Relaxed structures from a DFT study of an adlayer of tmeda on Si-terminated CoSi2(111)

They can include metastable forms and reference structures, such as a clean host or a free molecule. Learned potentials proposed many of the starting structures, and made any amorphous part.

A slab (C6Co36H16N2Si72), relaxed in rev-vdW-DF2 with the first 54 atoms held:
132
Lattice="11.3475 0 0 -5.6737 9.8272 0 0 0 30" pbc="T T F"
Si 0 2.184 6
Si 3.783 2.184 6
Si 7.565 2.184 6
Si -1.891 5.46 6
Si 1.891 5.46 6
Si 5.674 5.46 6
Si -3.782 8.735 6
Si 0 8.735 6
Si 3.783 8.735 6
Co 1.891 1.092 6.772
Co 5.674 1.092 6.772
Co 9.456 1.092 6.772
Co 0 4.368 6.772
Co 3.783 4.368 6.772
Co 7.565 4.368 6.772
Co -1.891 7.643 6.772
Co 1.891 7.643 6.772
Co 5.674 7.643 6.772
Si 0 0 7.544
Si 3.783 0 7.544
Si 7.565 0 7.544
Si -1.891 3.276 7.544
Si 1.891 3.276 7.544
Si 5.674 3.276 7.544
Si -3.783 6.552 7.544
Si 0 6.552 7.544
Si 3.783 6.552 7.544
Si 1.891 1.092 9.088
Si 5.674 1.092 9.088
Si 9.456 1.092 9.088
Si 0 4.368 9.088
Si 3.783 4.368 9.088
Si 7.565 4.368 9.088
Si -1.891 7.643 9.088
Si 1.891 7.643 9.088
Si 5.674 7.643 9.088
Co 0 0 9.861
Co 3.783 0 9.861
Co 7.565 0 9.861
Co -1.891 3.276 9.861
Co 1.891 3.276 9.861
Co 5.674 3.276 9.861
Co -3.783 6.552 9.861
Co 0 6.552 9.861
Co 3.783 6.552 9.861
Si 0 2.184 10.633
Si 3.783 2.184 10.633
Si 7.565 2.184 10.633
Si -1.891 5.46 10.633
Si 1.891 5.46 10.633
Si 5.674 5.46 10.633
Si -3.782 8.735 10.633
Si 0 8.735 10.633
Si 3.783 8.735 10.633
Si -1.858 3.257 12.192
Si 1.925 3.258 12.189
Si 5.706 3.256 12.19
Si -3.747 6.529 12.192
Si 0.035 6.532 12.192
Si 3.816 6.528 12.193
Si -5.639 9.808 12.196
Si -1.856 9.809 12.193
Si 1.924 9.808 12.195
Co 0.029 2.168 12.941
Co 3.814 2.167 12.941
Co 7.594 2.165 12.939
Co -1.858 5.443 12.933
Co 1.92 5.442 12.94
Co 5.707 5.441 12.934
Co -3.75 8.715 12.933
Co 0.031 8.718 12.938
Co 3.812 8.716 12.939
Si 1.917 1.082 13.701
Si 5.698 1.082 13.713
Si 9.481 1.078 13.71
Si 3.808 4.35 13.706
Si 0.029 4.352 13.714
Si 7.589 4.352 13.704
Si -1.864 7.628 13.71
Si 1.914 7.627 13.714
Si 5.7 7.626 13.705
Si -1.86 5.438 15.246
Si -3.753 8.724 15.245
Si 0.027 2.173 15.267
Si 3.809 2.177 15.274
Si 7.588 2.168 15.262
Si 1.918 5.441 15.264
Si 5.696 5.433 15.256
Si 0.028 8.729 15.253
Si 3.806 8.718 15.255
Co 1.915 1.087 15.996
Co 5.698 1.091 16.019
Co 9.478 1.076 16.012
Co 7.585 4.349 16
Co 0.033 4.351 16.021
Co 3.805 4.351 16.005
Co -1.863 7.628 16.014
Co 1.912 7.631 16.019
Co 5.701 7.625 16.006
Si -3.757 6.545 16.648
Si -1.873 3.269 16.677
Si 0.016 6.541 16.677
Si 3.802 6.541 16.671
Si -5.654 9.806 16.653
Si -1.876 9.815 16.67
Si 1.908 9.815 16.687
Si 1.914 3.269 16.776
Si 5.691 3.272 16.778
H 3.58 1.941 18.586
H 4.059 4.645 18.828
H -0.049 2.428 18.884
N 1.928 3.181 18.91
H 1.23 1.187 19.012
N 5.686 3.394 19.042
H 2.16 5.301 19.026
H 6.272 5.426 19.013
H 7.615 4.258 19.055
H 0.509 4.692 19.231
H 5.513 1.289 19.279
H 7.166 1.922 19.283
C 0.919 2.184 19.345
C 3.279 2.692 19.338
C 6.612 4.473 19.443
C 4.325 3.793 19.472
C 1.56 4.5 19.479
C 6.141 2.118 19.627
H 3.158 2.161 20.299
H 0.831 2.208 20.445
H 4.38 4.147 20.52
H 6.635 4.553 20.546
H 1.692 4.492 20.574
H 6.127 2.175 20.731

A slab (C6Co36H16N2Si72), relaxed in rev-vdW-DF2 with the first 54 atoms held:
132
Lattice="11.3475 0 0 -5.6737 9.8272 0 0 0 30" pbc="T T F"
Si 0 2.184 6
Si 3.783 2.184 6
Si 7.565 2.184 6
Si -1.891 5.46 6
Si 1.891 5.46 6
Si 5.674 5.46 6
Si -3.782 8.735 6
Si 0 8.735 6
Si 3.783 8.735 6
Co 1.891 1.092 6.772
Co 5.674 1.092 6.772
Co 9.456 1.092 6.772
Co 0 4.368 6.772
Co 3.783 4.368 6.772
Co 7.565 4.368 6.772
Co -1.891 7.643 6.772
Co 1.891 7.643 6.772
Co 5.674 7.643 6.772
Si 0 0 7.544
Si 3.783 0 7.544
Si 7.565 0 7.544
Si -1.891 3.276 7.544
Si 1.891 3.276 7.544
Si 5.674 3.276 7.544
Si -3.783 6.552 7.544
Si 0 6.552 7.544
Si 3.783 6.552 7.544
Si 1.891 1.092 9.088
Si 5.674 1.092 9.088
Si 9.456 1.092 9.088
Si 0 4.368 9.088
Si 3.783 4.368 9.088
Si 7.565 4.368 9.088
Si -1.891 7.643 9.088
Si 1.891 7.643 9.088
Si 5.674 7.643 9.088
Co 0 0 9.861
Co 3.783 0 9.861
Co 7.565 0 9.861
Co -1.891 3.276 9.861
Co 1.891 3.276 9.861
Co 5.674 3.276 9.861
Co -3.783 6.552 9.861
Co 0 6.552 9.861
Co 3.783 6.552 9.861
Si 0 2.184 10.633
Si 3.783 2.184 10.633
Si 7.565 2.184 10.633
Si -1.891 5.46 10.633
Si 1.891 5.46 10.633
Si 5.674 5.46 10.633
Si -3.782 8.735 10.633
Si 0 8.735 10.633
Si 3.783 8.735 10.633
Si -1.858 3.257 12.194
Si 1.926 3.255 12.194
Si 5.71 3.257 12.194
Si -3.747 6.533 12.188
Si 0.032 6.533 12.193
Si 3.818 6.532 12.193
Si -5.638 9.806 12.193
Si -1.857 9.805 12.194
Si 1.925 9.807 12.191
Co 0.031 2.166 12.94
Co 3.814 2.164 12.938
Co 7.597 2.164 12.935
Co -1.86 5.442 12.941
Co 1.921 5.443 12.937
Co 5.707 5.443 12.941
Co -3.75 8.718 12.943
Co 0.031 8.717 12.934
Co 3.813 8.719 12.934
Si 1.916 1.075 13.712
Si 5.701 1.076 13.711
Si 9.481 1.076 13.711
Si 0.024 4.353 13.711
Si 3.81 4.353 13.703
Si 7.592 4.356 13.708
Si -1.868 7.627 13.714
Si 1.917 7.631 13.709
Si 5.703 7.628 13.708
Si 7.593 2.17 15.248
Si 0.021 8.717 15.249
Si 3.812 8.72 15.247
Si 0.028 2.169 15.257
Si 3.808 2.165 15.255
Si -1.868 5.447 15.268
Si 1.915 5.443 15.253
Si 5.707 5.449 15.269
Si -3.756 8.715 15.269
Co 1.917 1.08 16.015
Co 5.703 1.072 16.015
Co 9.477 1.075 16.016
Co 0.026 4.353 16.014
Co 3.804 4.352 15.999
Co 7.59 4.363 16.008
Co -1.876 7.623 16.018
Co 1.914 7.635 16.012
Co 5.707 7.625 16.009
Si -1.876 3.26 16.673
Si 1.913 3.266 16.698
Si 5.694 3.257 16.656
Si 0.022 6.546 16.677
Si 3.796 6.545 16.657
Si -5.659 9.815 16.674
Si -1.867 9.814 16.678
Si 1.911 9.815 16.695
Si -3.76 6.542 16.817
H 5.473 6.276 18.798
H 6.406 4.768 18.857
N 7.542 6.515 18.919
H -1.703 6.355 19.014
H -2.988 8.46 18.981
H -2.581 4.797 19.068
H -4.773 8.388 19.088
C 6.307 5.767 19.307
C -2.584 5.837 19.419
C -3.838 7.913 19.413
H 3.426 5.502 19.514
H 4.794 3.315 19.587
H -2.553 5.866 20.518
H -3.764 7.933 20.511
C 3.561 5.524 20.618
C 4.851 3.481 20.686
C 6 5.639 20.809
H 3.544 6.573 20.947
H 4.009 2.937 21.141
H 5.787 3.034 21.054
N 4.784 4.881 21.079
H 2.695 5.009 21.061
H 6.829 5.134 21.332
H 5.878 6.635 21.265

A slab (C12Co36H32N4Si72), relaxed in rev-vdW-DF2 with the first 54 atoms held:
156
Lattice="11.3475 0 0 -5.6737 9.8272 0 0 0 30" pbc="T T F"
Si 0 2.184 6
Si 3.783 2.184 6
Si 7.565 2.184 6
Si -1.891 5.46 6
Si 1.891 5.46 6
Si 5.674 5.46 6
Si -3.782 8.735 6
Si 0 8.735 6
Si 3.783 8.735 6
Co 1.891 1.092 6.772
Co 5.674 1.092 6.772
Co 9.456 1.092 6.772
Co 0 4.368 6.772
Co 3.783 4.368 6.772
Co 7.565 4.368 6.772
Co -1.891 7.643 6.772
Co 1.891 7.643 6.772
Co 5.674 7.643 6.772
Si 0 0 7.544
Si 3.783 0 7.544
Si 7.565 0 7.544
Si -1.891 3.276 7.544
Si 1.891 3.276 7.544
Si 5.674 3.276 7.544
Si -3.783 6.552 7.544
Si 0 6.552 7.544
Si 3.783 6.552 7.544
Si 1.891 1.092 9.088
Si 5.674 1.092 9.088
Si 9.456 1.092 9.088
Si 0 4.368 9.088
Si 3.783 4.368 9.088
Si 7.565 4.368 9.088
Si -1.891 7.643 9.088
Si 1.891 7.643 9.088
Si 5.674 7.643 9.088
Co 0 0 9.861
Co 3.783 0 9.861
Co 7.565 0 9.861
Co -1.891 3.276 9.861
Co 1.891 3.276 9.861
Co 5.674 3.276 9.861
Co -3.783 6.552 9.861
Co 0 6.552 9.861
Co 3.783 6.552 9.861
Si 0 2.184 10.633
Si 3.783 2.184 10.633
Si 7.565 2.184 10.633
Si -1.891 5.46 10.633
Si 1.891 5.46 10.633
Si 5.674 5.46 10.633
Si -3.782 8.735 10.633
Si 0 8.735 10.633
Si 3.783 8.735 10.633
Si -1.854 3.256 12.194
Si 1.926 3.253 12.194
Si 5.71 3.256 12.194
Si -3.749 6.533 12.193
Si 0.034 6.531 12.19
Si 3.818 6.533 12.195
Si -5.639 9.808 12.187
Si -1.858 9.807 12.193
Si 1.929 9.807 12.194
Co 0.032 2.164 12.936
Co 3.816 2.165 12.936
Co 7.599 2.166 12.937
Co -1.862 5.442 12.939
Co 1.924 5.439 12.941
Co 5.704 5.442 12.937
Co -3.753 8.718 12.937
Co 0.033 8.718 12.939
Co 3.818 8.718 12.936
Si 1.914 1.074 13.71
Si 5.702 1.077 13.709
Si 9.489 1.074 13.712
Si 0.025 4.354 13.705
Si 3.809 4.352 13.713
Si 7.59 4.354 13.712
Si -1.863 7.628 13.703
Si 1.917 7.627 13.701
Si 5.7 7.633 13.714
Si 0.028 2.166 15.259
Si 3.808 2.166 15.251
Si 7.602 2.165 15.252
Si -1.862 5.447 15.261
Si 1.917 5.441 15.268
Si 5.697 5.45 15.254
Si -3.758 8.722 15.259
Si 0.03 8.716 15.264
Si 3.812 8.717 15.256
Co 1.904 1.069 16.012
Co 5.704 1.082 16.012
Co 9.502 1.066 16.018
Co 0.023 4.364 16.003
Co 3.814 4.351 16.017
Co 7.582 4.35 16.015
Co -1.855 7.625 16.002
Co 1.906 7.621 15.997
Co 5.696 7.645 16.021
Si -1.872 3.269 16.657
Si 1.913 3.256 16.661
Si 5.694 3.258 16.693
Si -3.762 6.542 16.651
Si 3.792 6.546 16.676
Si -1.868 9.817 16.656
Si 1.926 9.818 16.653
Si 0.021 6.535 16.787
Si -5.648 9.811 16.821
H -0.29 8.623 18.725
H 0.177 2.184 18.818
H -1.591 5.199 18.927
N 0.018 6.565 18.927
H 5.888 7.215 18.877
H 3.914 8.84 18.932
N 0.057 0.082 19.006
H 0.799 4.615 18.978
H 1.395 8.131 19.015
H 2.045 0.755 19.094
H 9.879 1.541 19.094
H 5.433 5.007 19.134
H 2.031 5.916 19.07
H -2.058 6.914 19.085
H -3.797 8.813 19.096
C 0.354 7.96 19.328
H 6.477 0.687 19.395
C -0.412 1.438 19.372
C 1.032 5.6 19.406
C -1.325 6.159 19.396
C -4.225 9.747 19.485
C 4.788 8.911 19.605
C 5.392 7.526 19.81
C 4.961 5.197 20.109
N 4.375 6.531 20.125
H 4.174 4.441 20.257
C 6.361 0.804 20.483
H -0.288 1.59 20.46
H 1.012 5.536 20.507
H -1.333 6.047 20.493
H 6.164 7.553 20.618
H 4.434 9.325 20.567
H -4.198 9.747 20.589
H 5.306 1.104 20.684
H 7.019 1.625 20.803
C 0.214 8.276 20.819
H 5.73 5.066 20.907
H -0.856 8.475 21.075
N 1.058 9.409 21.192
H 3.137 7.734 21.349
C 3.72 6.802 21.398
H 0.534 7.415 21.429
H 3.033 5.977 21.636
H 4.455 6.882 22.235
C 1.023 9.616 22.631
H 7.374 0.61 22.903
H 5.677 0.046 23.003
H 1.355 8.704 23.151

A slab (C12Co36H32N4Si72), relaxed in rev-vdW-DF2 with the first 54 atoms held:
156
Lattice="11.3475 0 0 -5.6737 9.8272 0 0 0 30" pbc="T T F"
Si 0 2.184 6
Si 3.783 2.184 6
Si 7.565 2.184 6
Si -1.891 5.46 6
Si 1.891 5.46 6
Si 5.674 5.46 6
Si -3.782 8.735 6
Si 0 8.735 6
Si 3.783 8.735 6
Co 1.891 1.092 6.772
Co 5.674 1.092 6.772
Co 9.456 1.092 6.772
Co 0 4.368 6.772
Co 3.783 4.368 6.772
Co 7.565 4.368 6.772
Co -1.891 7.643 6.772
Co 1.891 7.643 6.772
Co 5.674 7.643 6.772
Si 0 0 7.544
Si 3.783 0 7.544
Si 7.565 0 7.544
Si -1.891 3.276 7.544
Si 1.891 3.276 7.544
Si 5.674 3.276 7.544
Si -3.783 6.552 7.544
Si 0 6.552 7.544
Si 3.783 6.552 7.544
Si 1.891 1.092 9.088
Si 5.674 1.092 9.088
Si 9.456 1.092 9.088
Si 0 4.368 9.088
Si 3.783 4.368 9.088
Si 7.565 4.368 9.088
Si -1.891 7.643 9.088
Si 1.891 7.643 9.088
Si 5.674 7.643 9.088
Co 0 0 9.861
Co 3.783 0 9.861
Co 7.565 0 9.861
Co -1.891 3.276 9.861
Co 1.891 3.276 9.861
Co 5.674 3.276 9.861
Co -3.783 6.552 9.861
Co 0 6.552 9.861
Co 3.783 6.552 9.861
Si 0 2.184 10.633
Si 3.783 2.184 10.633
Si 7.565 2.184 10.633
Si -1.891 5.46 10.633
Si 1.891 5.46 10.633
Si 5.674 5.46 10.633
Si -3.782 8.735 10.633
Si 0 8.735 10.633
Si 3.783 8.735 10.633
Si -1.857 3.258 12.19
Si 1.926 3.258 12.194
Si 5.707 3.256 12.193
Si -3.75 6.533 12.193
Si 0.034 6.531 12.194
Si 3.815 6.531 12.186
Si -5.641 9.808 12.195
Si -1.857 9.807 12.193
Si 1.926 9.806 12.194
Co 0.032 2.168 12.942
Co 3.813 2.165 12.935
Co 7.596 2.165 12.94
Co -1.862 5.445 12.942
Co 1.922 5.442 12.937
Co 5.703 5.442 12.935
Co -3.751 8.72 12.937
Co 0.03 8.716 12.936
Co 3.813 8.715 12.936
Si 1.917 1.079 13.714
Si 5.699 1.077 13.708
Si 9.482 1.079 13.704
Si 0.022 4.354 13.711
Si 3.807 4.358 13.706
Si 7.592 4.352 13.704
Si -1.867 7.63 13.714
Si 1.92 7.626 13.709
Si 5.695 7.627 13.704
Si 3.808 2.17 15.249
Si 0.027 2.174 15.267
Si 7.595 2.17 15.265
Si -1.867 5.442 15.268
Si 1.913 5.444 15.258
Si 5.698 5.444 15.257
Si -3.758 8.721 15.251
Si 0.029 8.716 15.252
Si 3.808 8.72 15.259
Co 1.923 1.078 16.021
Co 5.693 1.072 16.009
Co 9.48 1.091 16.001
Co 0.011 4.348 16.014
Co 7.599 4.347 16.003
Co 3.803 4.366 16.006
Co -1.867 7.637 16.019
Co 1.928 7.621 16.012
Co 5.684 7.623 16.003
Si 5.689 3.264 16.648
Si -5.655 9.821 16.649
Si 1.916 3.271 16.671
Si -3.771 6.548 16.658
Si 0.02 6.54 16.665
Si -1.871 9.817 16.705
Si 1.911 9.81 16.657
Si -1.87 3.261 16.8
Si 3.799 6.532 16.788
H 7.486 2.548 18.631
H 3.462 8.613 18.795
N 9.431 3.264 18.933
H -1.365 5.298 18.883
H 5.828 5.879 18.942
N 3.829 6.552 18.935
H 5.162 8.139 18.893
H -0.436 1.76 19.042
H 4.591 4.592 19.023
H 2.229 5.183 18.977
H 0.173 3.444 19.095
H 8.232 5.001 19.054
H 1.758 6.9 19.148
H 8.659 1.335 19.213
H 6.198 0.87 19.35
C 8.307 2.368 19.345
C 4.169 7.949 19.322
C -0.619 2.767 19.442
C -2.121 4.664 19.371
C 4.862 5.593 19.385
C 2.5 6.144 19.44
H -4.775 9.104 19.895
H 5.193 2.031 20.268
C 5.875 1.152 20.361
H -0.628 2.728 20.544
H -2.018 4.747 20.465
H 4.937 5.584 20.484
H 2.523 6.033 20.537
H 5.296 0.314 20.775
C 7.809 2.566 20.776
H 7.21 3.507 20.841
C 4.149 8.264 20.817
C -5.046 9.392 20.921
H 1.101 0.537 21.122
N 4.856 9.517 21.078
N 7.016 1.426 21.233
H 3.109 8.396 21.157
H 4.59 7.433 21.418
H 8.658 2.675 21.472
H -4.611 8.643 21.624
C 10.204 0.186 22.406
H 9.116 0.324 22.483
H -0.648 1.154 22.574
C 6.567 1.654 22.598
H 5.883 2.531 22.679
H 6.029 0.768 22.965
H 4.862 9.32 23.215
H 7.429 1.837 23.256

A slab (C12Co36H32N4Si72), relaxed in rev-vdW-DF2 with the first 54 atoms held:
156
Lattice="11.3475 0 0 -5.6737 9.8272 0 0 0 30" pbc="T T F"
Si 0 2.184 6
Si 3.783 2.184 6
Si 7.565 2.184 6
Si -1.891 5.46 6
Si 1.891 5.46 6
Si 5.674 5.46 6
Si -3.782 8.735 6
Si 0 8.735 6
Si 3.783 8.735 6
Co 1.891 1.092 6.772
Co 5.674 1.092 6.772
Co 9.456 1.092 6.772
Co 0 4.368 6.772
Co 3.783 4.368 6.772
Co 7.565 4.368 6.772
Co -1.891 7.643 6.772
Co 1.891 7.643 6.772
Co 5.674 7.643 6.772
Si 0 0 7.544
Si 3.783 0 7.544
Si 7.565 0 7.544
Si -1.891 3.276 7.544
Si 1.891 3.276 7.544
Si 5.674 3.276 7.544
Si -3.783 6.552 7.544
Si 0 6.552 7.544
Si 3.783 6.552 7.544
Si 1.891 1.092 9.088
Si 5.674 1.092 9.088
Si 9.456 1.092 9.088
Si 0 4.368 9.088
Si 3.783 4.368 9.088
Si 7.565 4.368 9.088
Si -1.891 7.643 9.088
Si 1.891 7.643 9.088
Si 5.674 7.643 9.088
Co 0 0 9.861
Co 3.783 0 9.861
Co 7.565 0 9.861
Co -1.891 3.276 9.861
Co 1.891 3.276 9.861
Co 5.674 3.276 9.861
Co -3.783 6.552 9.861
Co 0 6.552 9.861
Co 3.783 6.552 9.861
Si 0 2.184 10.633
Si 3.783 2.184 10.633
Si 7.565 2.184 10.633
Si -1.891 5.46 10.633
Si 1.891 5.46 10.633
Si 5.674 5.46 10.633
Si -3.782 8.735 10.633
Si 0 8.735 10.633
Si 3.783 8.735 10.633
Si -1.856 3.256 12.194
Si 1.924 3.253 12.194
Si 5.709 3.256 12.194
Si -3.751 6.533 12.193
Si 0.033 6.531 12.19
Si 3.816 6.533 12.195
Si -5.641 9.808 12.186
Si -1.859 9.807 12.193
Si 1.928 9.807 12.194
Co 0.03 2.164 12.936
Co 3.815 2.165 12.936
Co 7.598 2.166 12.937
Co -1.863 5.442 12.939
Co 1.922 5.439 12.941
Co 5.703 5.441 12.937
Co -3.756 8.718 12.937
Co 0.031 8.718 12.939
Co 3.816 8.718 12.936
Si 1.912 1.074 13.709
Si 5.7 1.077 13.709
Si 9.487 1.074 13.713
Si 0.024 4.354 13.705
Si 3.808 4.352 13.713
Si 7.588 4.353 13.712
Si -1.865 7.628 13.702
Si 1.915 7.627 13.701
Si 5.698 7.633 13.714
Si 0.025 2.165 15.259
Si 3.806 2.167 15.251
Si 7.6 2.165 15.252
Si -1.865 5.447 15.262
Si 1.914 5.441 15.267
Si 5.695 5.45 15.254
Si -3.762 8.722 15.258
Si 0.027 8.716 15.264
Si 3.808 8.717 15.257
Co 1.901 1.069 16.011
Co 5.702 1.083 16.012
Co 9.5 1.065 16.02
Co 0.02 4.363 16.002
Co 3.811 4.351 16.018
Co 7.579 4.35 16.016
Co -1.859 7.626 16
Co 1.901 7.622 15.998
Co 5.692 7.645 16.021
Si -1.875 3.268 16.657
Si 1.91 3.257 16.66
Si 5.692 3.259 16.695
Si -3.766 6.543 16.651
Si 3.788 6.546 16.673
Si -1.871 9.817 16.652
Si 1.922 9.818 16.656
Si 0.016 6.534 16.785
Si -5.65 9.81 16.821
H -0.329 8.615 18.708
H 0.234 2.174 18.815
H -1.59 5.175 18.91
N 0 6.562 18.922
H 5.82 7.191 18.892
H 3.896 8.872 18.928
N 0.062 0.075 19.002
H 0.81 4.624 18.977
H 1.357 8.147 19.03
H 2.066 0.698 19.084
H 9.921 1.572 19.097
H 2.021 5.944 19.081
H -2.082 6.883 19.072
H -3.82 8.761 19.084
H 5.298 4.996 19.191
C 0.313 7.963 19.324
H 6.346 0.706 19.379
C -0.372 1.442 19.37
C 1.024 5.612 19.408
C -1.34 6.137 19.384
C -4.223 9.705 19.476
C 4.769 8.928 19.603
C 5.34 7.531 19.824
C 4.846 5.219 20.168
N 4.298 6.57 20.164
H 4.04 4.49 20.342
C 6.201 0.823 20.463
H -0.24 1.59 20.458
H 0.995 5.547 20.508
H -1.35 6.021 20.48
H 5.129 1.08 20.639
H 6.118 7.55 20.626
H 4.421 9.357 20.56
H -4.192 9.702 20.58
H 6.816 1.674 20.793
C 0.139 8.281 20.81
H 5.621 5.082 20.959
H -0.941 8.442 21.049
N 0.933 9.449 21.188
C 3.659 6.881 21.436
H 0.483 7.437 21.43
H 3.094 7.823 21.373
H 2.956 6.077 21.697
H 4.401 6.963 22.266
C 0.863 9.665 22.625
H 7.177 0.687 22.902
H 5.501 0.058 22.974
H 1.22 8.771 23.158

A slab (C12Co36H32N4Si72), relaxed in rev-vdW-DF2 with the first 54 atoms held:
156
Lattice="11.3475 0 0 -5.6737 9.8272 0 0 0 30" pbc="T T F"
Si 0 2.184 6
Si 3.783 2.184 6
Si 7.565 2.184 6
Si -1.891 5.46 6
Si 1.891 5.46 6
Si 5.674 5.46 6
Si -3.782 8.735 6
Si 0 8.735 6
Si 3.783 8.735 6
Co 1.891 1.092 6.772
Co 5.674 1.092 6.772
Co 9.456 1.092 6.772
Co 0 4.368 6.772
Co 3.783 4.368 6.772
Co 7.565 4.368 6.772
Co -1.891 7.643 6.772
Co 1.891 7.643 6.772
Co 5.674 7.643 6.772
Si 0 0 7.544
Si 3.783 0 7.544
Si 7.565 0 7.544
Si -1.891 3.276 7.544
Si 1.891 3.276 7.544
Si 5.674 3.276 7.544
Si -3.783 6.552 7.544
Si 0 6.552 7.544
Si 3.783 6.552 7.544
Si 1.891 1.092 9.088
Si 5.674 1.092 9.088
Si 9.456 1.092 9.088
Si 0 4.368 9.088
Si 3.783 4.368 9.088
Si 7.565 4.368 9.088
Si -1.891 7.643 9.088
Si 1.891 7.643 9.088
Si 5.674 7.643 9.088
Co 0 0 9.861
Co 3.783 0 9.861
Co 7.565 0 9.861
Co -1.891 3.276 9.861
Co 1.891 3.276 9.861
Co 5.674 3.276 9.861
Co -3.783 6.552 9.861
Co 0 6.552 9.861
Co 3.783 6.552 9.861
Si 0 2.184 10.633
Si 3.783 2.184 10.633
Si 7.565 2.184 10.633
Si -1.891 5.46 10.633
Si 1.891 5.46 10.633
Si 5.674 5.46 10.633
Si -3.782 8.735 10.633
Si 0 8.735 10.633
Si 3.783 8.735 10.633
Si -1.855 3.256 12.194
Si 1.925 3.253 12.194
Si 5.709 3.256 12.194
Si -3.751 6.533 12.193
Si 0.033 6.531 12.19
Si 3.817 6.533 12.195
Si -5.64 9.808 12.186
Si -1.859 9.807 12.193
Si 1.928 9.807 12.194
Co 0.03 2.163 12.936
Co 3.815 2.165 12.936
Co 7.598 2.166 12.937
Co -1.863 5.442 12.939
Co 1.922 5.439 12.941
Co 5.703 5.441 12.937
Co -3.755 8.718 12.937
Co 0.032 8.718 12.939
Co 3.816 8.718 12.936
Si 1.912 1.074 13.709
Si 5.7 1.077 13.709
Si 9.487 1.074 13.713
Si 0.024 4.354 13.705
Si 3.808 4.352 13.713
Si 7.589 4.353 13.712
Si -1.865 7.628 13.702
Si 1.916 7.627 13.701
Si 5.698 7.633 13.714
Si 0.026 2.165 15.259
Si 3.807 2.167 15.251
Si 7.6 2.165 15.252
Si -1.865 5.447 15.262
Si 1.915 5.441 15.268
Si 5.695 5.45 15.254
Si -3.761 8.722 15.258
Si 0.027 8.716 15.264
Si 3.809 8.717 15.257
Co 1.902 1.069 16.011
Co 5.702 1.083 16.012
Co 9.5 1.066 16.019
Co 0.021 4.363 16.002
Co 3.812 4.351 16.018
Co 7.58 4.35 16.016
Co -1.858 7.625 16.001
Co 1.902 7.621 15.998
Co 5.693 7.645 16.022
Si -1.874 3.268 16.657
Si 1.911 3.256 16.66
Si 5.692 3.259 16.695
Si -3.765 6.543 16.651
Si 3.789 6.546 16.675
Si -1.87 9.817 16.654
Si 1.923 9.818 16.656
Si 0.017 6.534 16.786
Si -5.65 9.81 16.821
H -0.318 8.615 18.714
H 0.215 2.179 18.815
H -1.591 5.179 18.913
N 0.004 6.56 18.924
H 5.84 7.201 18.89
H 3.9 8.865 18.931
N 0.06 0.08 19.005
H 0.805 4.619 18.977
H 1.367 8.139 19.031
H 2.059 0.718 19.089
H 9.907 1.564 19.096
H 2.022 5.933 19.079
H -2.077 6.889 19.075
H -3.814 8.779 19.09
H 5.339 5.001 19.177
C 0.323 7.959 19.328
H 6.379 0.7 19.391
C -0.385 1.443 19.371
C 1.025 5.605 19.408
C -1.337 6.14 19.386
C -4.225 9.72 19.48
C 4.773 8.925 19.606
C 5.354 7.532 19.822
C 4.879 5.215 20.153
N 4.319 6.561 20.154
H 4.079 4.477 20.318
C 6.239 0.815 20.475
H -0.256 1.594 20.458
H 0.998 5.54 20.508
H -1.348 6.024 20.483
H 6.13 7.553 20.626
H 4.424 9.35 20.564
H -4.195 9.72 20.585
H 5.171 1.082 20.657
H 6.864 1.658 20.806
C 0.155 8.275 20.815
H 5.651 5.08 20.947
H -0.923 8.445 21.057
N 0.961 9.434 21.196
C 3.675 6.86 21.426
H 0.493 7.426 21.432
H 3.105 7.799 21.367
H 2.976 6.05 21.679
H 4.414 6.941 22.259
C 0.897 9.645 22.633
H 7.22 0.66 22.912
H 5.538 0.048 22.987
H 1.247 8.746 23.162
